Relaxed structures: Fm-3m NaI(100) on I4/mmm Ca4Sb2O(001)

1 cell of NaI(100) on 1 of Ca4Sb2O(001), with [01-1] along [010]; the film is strained by +3.7% and +3.7% in the plane and −1.4% along its normal. The learned potential PET-MAD placed the film on the substrate, for up to three pairs of terminations. DFT then relaxed up to 6 Å on each side of the interface, with the rest of the substrate held and the rest of the film rigid, and the same atoms of each slab alone.

The interface (12 Ca, 6 I, 6 Na, 3 O and 6 Sb atoms), relaxed in r2SCAN+rVV10:
33
Lattice="4.679 0 0 0 4.679 0 0 0 53.76" pbc="T T F"
Ca 0 0 6.807
Sb 2.336 2.341 7.043
Ca 0.001 2.338 9.333
O 0 4.677 9.276
Ca 2.338 4.676 9.332
Sb 2.339 2.339 11.6
Ca 0 0 12.022
Ca 2.339 2.339 14.776
Sb 0 0 15.198
Ca 2.339 0 17.462
Ca 0 2.339 17.462
O 2.339 2.339 17.462
Sb 0 0 19.726
Ca 2.339 2.339 20.148
Ca 0 0 22.902
Sb 2.339 2.339 23.324
Ca 0.001 2.339 25.581
O 0.001 4.678 25.611
Ca 2.34 4.678 25.581
Sb 2.34 2.338 27.855
Ca 0.001 4.678 28.159
Na 2.339 2.338 31.045
I 0 4.676 31.296
I 2.339 2.327 34.335
Na 0 4.661 34.395
Na 2.332 2.32 37.514
I 4.672 4.659 37.514
I 2.332 2.32 40.66
Na 4.672 4.659 40.66
Na 2.348 2.327 43.836
I 4.672 4.66 43.777
Na 4.678 4.659 46.845
I 2.337 2.318 46.998

The strained slab of Fm-3m NaI(100) alone (6 I and 6 Na atoms), relaxed in r2SCAN+rVV10:
12
Lattice="4.679 0 0 0 4.679 0 0 0 30.24" pbc="T T F"
I 4.67 4.65 7.209
Na 2.332 2.309 7.362
I 2.328 2.314 10.431
Na 4.669 4.651 10.373
Na 2.327 2.313 13.547
I 4.666 4.652 13.547
I 2.327 2.313 16.693
Na 4.666 4.652 16.693
I 4.667 4.653 19.81
Na 2.343 2.32 19.869
Na 4.673 4.652 22.879
I 2.331 2.311 23.031
